Relaxed structures from a DFT study of one Zn atom on free-standing graphene with a divacancy rebuilt as three pentagons and three heptagons

They can include metastable forms and reference structures, such as a clean host or a free molecule. Learned potentials proposed many of the starting structures, and made any amorphous part.

A slab (C70Zn), relaxed in r2SCAN+rVV10:
71
Lattice="14.7285 0 0 -7.3642 12.7552 0 0 0 14" pbc="T T F"
C 3.736 0.674 5.438
C 6.195 0.683 5.442
C 8.69 0.69 5.434
C 11.239 0.699 5.426
C 2.406 1.178 5.426
C 13.97 1.271 5.419
C 4.946 1.382 5.436
C 7.431 1.391 5.432
C 9.938 1.397 5.425
C 12.461 1.477 5.419
C 2.346 2.632 5.418
C -0.186 2.675 5.417
C 4.89 2.785 5.422
C 7.375 2.81 5.419
C 9.832 2.823 5.415
C 12.236 2.88 5.415
C 1.103 3.349 5.417
C 3.599 3.407 5.418
C 6.12 3.505 5.416
C 8.591 3.53 5.412
C -1.287 3.574 5.416
C 11.018 3.575 5.412
C 1.148 4.822 5.423
C 3.613 4.842 5.416
C 6.107 4.92 5.408
C -1.279 4.976 5.421
C 8.567 4.963 5.406
C 10.999 5.005 5.412
C -0.036 5.629 5.427
C 2.384 5.551 5.422
C 4.85 5.581 5.412
C -2.509 5.709 5.419
C 7.335 5.657 5.405
C 9.768 5.722 5.409
C 2.405 6.993 5.429
C 4.856 7.004 5.414
C -2.514 7.133 5.428
C -0.027 7.054 5.436
C 7.328 7.086 5.406
C 9.748 7.162 5.413
C 3.635 7.71 5.425
C 6.085 7.737 5.411
C -1.257 7.793 5.438
C 1.204 7.751 5.438
C -3.751 7.872 5.425
C 8.511 7.891 5.411
C 3.655 9.14 5.43
C 6.079 9.141 5.416
C -1.241 9.207 5.447
C 1.229 9.183 5.445
C -3.762 9.307 5.435
C 8.466 9.365 5.418
C 4.873 9.836 5.425
C -2.474 9.928 5.447
C 2.469 9.891 5.441
C 7.18 10.036 5.417
C -5.018 10.085 5.43
C 5.098 11.238 5.427
C 2.575 11.318 5.44
C 6.608 11.449 5.421
C -4.955 11.532 5.435
C -3.627 12.038 5.445
C 1.326 12.025 5.444
C 3.874 12.016 5.432
C -5.887 12.736 5.425
C 7.348 12.731 5.418
C 0.012 9.903 5.451
C -2.416 11.331 5.451
C 0.069 11.322 5.451
C -1.168 12.029 5.451
Zn 0.88 1.441 8.595

A slab (C70Zn), relaxed in r2SCAN+rVV10:
71
Lattice="14.7285 0 0 -7.3642 12.7552 0 0 0 14" pbc="T T F"
C 0.011 0.01 5.415
C 1.502 0.013 5.414
C 3.761 0.706 5.408
C 6.22 0.715 5.408
C 8.715 0.721 5.414
C 11.264 0.73 5.42
C 2.431 1.209 5.413
C -0.733 1.303 5.421
C 4.971 1.413 5.41
C 7.456 1.423 5.415
C 9.963 1.429 5.423
C 12.486 1.508 5.426
C -0.161 2.706 5.424
C 2.37 2.663 5.416
C 4.915 2.817 5.417
C 7.399 2.841 5.424
C 9.856 2.854 5.432
C 12.26 2.912 5.434
C 1.128 3.38 5.419
C 3.624 3.438 5.417
C 6.145 3.537 5.423
C -1.262 3.606 5.431
C 8.616 3.562 5.432
C 11.043 3.606 5.437
C 1.172 4.854 5.418
C 3.638 4.873 5.418
C -1.255 5.008 5.429
C 6.132 4.951 5.427
C 8.592 4.995 5.436
C 11.023 5.037 5.438
C 2.408 5.583 5.415
C 4.875 5.613 5.422
C -2.484 5.74 5.432
C -0.011 5.661 5.419
C 7.36 5.689 5.433
C 9.792 5.754 5.437
C 2.43 7.024 5.411
C 4.881 7.036 5.418
C -0.002 7.086 5.413
C 7.353 7.117 5.43
C -2.489 7.165 5.424
C 9.772 7.194 5.432
C 3.659 7.741 5.411
C -1.232 7.825 5.414
C 1.229 7.782 5.408
C 6.11 7.768 5.421
C -3.726 7.904 5.425
C 8.536 7.923 5.429
C -1.216 9.238 5.407
C 1.253 9.214 5.403
C 3.679 9.172 5.406
C 6.104 9.172 5.412
C -3.737 9.338 5.416
C 8.492 9.397 5.421
C 0.036 9.934 5.402
C 2.494 9.922 5.403
C 4.898 9.868 5.404
C -2.449 9.959 5.408
C -4.993 10.116 5.417
C 7.205 10.068 5.414
C 2.6 11.35 5.405
C 5.123 11.27 5.406
C -2.391 11.363 5.404
C 0.094 11.354 5.402
C 6.633 11.481 5.412
C -4.93 11.564 5.412
C 3.899 12.048 5.409
C -3.602 12.07 5.407
C -1.143 12.061 5.403
C 1.351 12.056 5.406
Zn 6.075 10.702 8.598

A slab (C70Zn), relaxed in r2SCAN+rVV10:
71
Lattice="14.7285 0 0 -7.3642 12.7552 0 0 0 14" pbc="T T F"
C 0.005 0.012 5.408
C 1.496 0.015 5.408
C 3.755 0.708 5.401
C 6.214 0.717 5.398
C 8.709 0.723 5.4
C 11.258 0.732 5.405
C 2.425 1.211 5.406
C -0.738 1.305 5.411
C 4.965 1.415 5.398
C 7.45 1.425 5.395
C 9.957 1.431 5.4
C 12.48 1.51 5.408
C -0.167 2.708 5.418
C 2.364 2.665 5.412
C 4.909 2.819 5.399
C 7.394 2.843 5.393
C 9.851 2.856 5.397
C 12.254 2.914 5.409
C 1.122 3.382 5.42
C 3.618 3.44 5.409
C 6.139 3.539 5.396
C -1.268 3.608 5.418
C 8.61 3.564 5.394
C 11.037 3.608 5.404
C 1.167 4.856 5.427
C 3.632 4.875 5.416
C -1.261 5.01 5.423
C 6.126 4.953 5.402
C 8.586 4.997 5.397
C 11.017 5.038 5.408
C 2.403 5.585 5.427
C 4.869 5.614 5.412
C -2.49 5.742 5.418
C -0.017 5.663 5.431
C 7.354 5.691 5.4
C 9.787 5.756 5.403
C 2.424 7.026 5.432
C 4.875 7.038 5.417
C -0.008 7.088 5.434
C 7.347 7.119 5.405
C -2.495 7.167 5.422
C 9.766 7.196 5.407
C 3.654 7.743 5.426
C -1.238 7.827 5.429
C 1.223 7.784 5.435
C 6.104 7.77 5.41
C -3.732 7.906 5.415
C 8.53 7.925 5.405
C -1.222 9.24 5.425
C 1.248 9.216 5.431
C 3.673 9.174 5.424
C 6.097 9.174 5.408
C -3.743 9.34 5.415
C 8.486 9.399 5.406
C 0.03 9.936 5.424
C 2.488 9.924 5.426
C 4.892 9.87 5.413
C -2.455 9.961 5.417
C -4.999 10.118 5.41
C 7.199 10.07 5.404
C 5.117 11.272 5.409
C -2.397 11.364 5.409
C 0.088 11.356 5.413
C 2.594 11.352 5.416
C 6.627 11.483 5.407
C -4.936 11.566 5.408
C -3.608 12.072 5.405
C -1.149 12.063 5.406
C 1.345 12.058 5.41
C 3.893 12.05 5.41
Zn 6.174 10.624 8.607

A slab (C70Zn), relaxed in r2SCAN+rVV10:
71
Lattice="14.7285 0 0 -7.3642 12.7552 0 0 0 14" pbc="T T F"
C 1.491 0.001 5.428
C 3.75 0.694 5.41
C 6.209 0.703 5.401
C 8.703 0.709 5.406
C 11.252 0.718 5.417
C 2.42 1.198 5.422
C -0.743 1.292 5.434
C 4.96 1.402 5.406
C 7.445 1.411 5.404
C 9.951 1.417 5.416
C 12.474 1.496 5.432
C -0.173 2.694 5.447
C 2.359 2.651 5.43
C 4.903 2.805 5.416
C 7.388 2.83 5.414
C 9.845 2.843 5.428
C 12.249 2.9 5.448
C 1.117 3.368 5.443
C 3.613 3.426 5.427
C 6.133 3.525 5.42
C 8.604 3.55 5.426
C 11.031 3.595 5.445
C 1.161 4.842 5.449
C 3.626 4.861 5.436
C 6.12 4.94 5.432
C 8.58 4.983 5.439
C 2.397 5.571 5.443
C 4.864 5.601 5.437
C 7.348 5.677 5.439
C 9.781 5.742 5.449
C 2.418 7.012 5.442
C 4.87 7.024 5.442
C -0.014 7.074 5.45
C 7.341 7.105 5.446
C 3.648 7.73 5.44
C -1.244 7.813 5.449
C 1.217 7.77 5.441
C 6.099 7.757 5.445
C 8.524 7.911 5.448
C -1.228 9.226 5.434
C 1.242 9.202 5.43
C 3.668 9.16 5.435
C 6.092 9.161 5.443
C -3.749 9.326 5.441
C 8.48 9.385 5.444
C -2.461 9.947 5.429
C 0.025 9.922 5.423
C 2.482 9.91 5.427
C 4.887 9.856 5.436
C -5.004 10.105 5.438
C 7.194 10.056 5.441
C 0.082 11.342 5.41
C 2.588 11.338 5.416
C 5.112 11.258 5.428
C -2.403 11.35 5.414
C 6.622 11.469 5.431
C -4.941 11.551 5.427
C -1.155 12.049 5.405
C 1.339 12.044 5.408
C 3.887 12.036 5.417
C -3.613 12.058 5.414
C -7.364 12.753 5.428
C -1.274 3.594 5.457
C -1.266 4.996 5.461
C 11.012 5.024 5.453
C -0.023 5.649 5.456
C -2.496 5.728 5.46
C -2.5 7.153 5.456
C 9.761 7.182 5.452
C -3.737 7.892 5.452
Zn 12.989 0.083 8.599

A slab (C70Zn), relaxed in r2SCAN+rVV10:
71
Lattice="14.7285 0 0 -7.3642 12.7552 0 0 0 14" pbc="T T F"
Zn 2.328 0 5.399
C 6.104 4.94 8.548
C 7.332 5.678 8.549
C 1.474 0.002 8.587
C 3.733 0.695 8.585
C 6.192 0.704 8.575
C 8.687 0.71 8.572
C 11.237 0.719 8.575
C 2.403 1.198 8.584
C 13.968 1.292 8.581
C 4.944 1.403 8.572
C 7.428 1.412 8.566
C 9.935 1.418 8.569
C 12.458 1.497 8.577
C -0.189 2.695 8.584
C 2.342 2.652 8.576
C 4.887 2.805 8.56
C 7.372 2.83 8.555
C 9.829 2.843 8.564
C 12.232 2.901 8.579
C 1.1 3.369 8.582
C 3.596 3.427 8.565
C 6.117 3.526 8.551
C -1.29 3.595 8.586
C 8.588 3.551 8.555
C 11.015 3.595 8.572
C 1.145 4.843 8.584
C 3.61 4.862 8.563
C -1.282 4.997 8.591
C 8.564 4.984 8.554
C 10.995 5.025 8.576
C -0.039 5.65 8.593
C 2.381 5.572 8.576
C 4.847 5.601 8.554
C -2.512 5.729 8.588
C 9.765 5.743 8.567
C 2.402 7.013 8.58
C 4.853 7.025 8.557
C -0.03 7.075 8.597
C 7.325 7.106 8.553
C -2.517 7.154 8.594
C 9.745 7.183 8.573
C 3.632 7.73 8.57
C -1.26 7.814 8.6
C 1.201 7.771 8.592
C 6.082 7.758 8.555
C -3.754 7.893 8.588
C 8.508 7.912 8.565
C -1.244 9.227 8.601
C 1.226 9.203 8.594
C 3.652 9.161 8.576
C 6.076 9.161 8.563
C -3.765 9.327 8.593
C 8.463 9.386 8.573
C -2.477 9.948 8.599
C 0.009 9.923 8.598
C 2.466 9.911 8.586
C 4.87 9.857 8.57
C -5.021 10.105 8.588
C 7.178 10.057 8.569
C 0.066 11.342 8.591
C 2.572 11.339 8.584
C 5.095 11.259 8.576
C -2.419 11.351 8.595
C 6.605 11.47 8.576
C -4.958 11.552 8.593
C -1.171 12.05 8.588
C 1.323 12.045 8.583
C 3.871 12.037 8.579
C -3.629 12.059 8.594
C 7.345 12.753 8.583
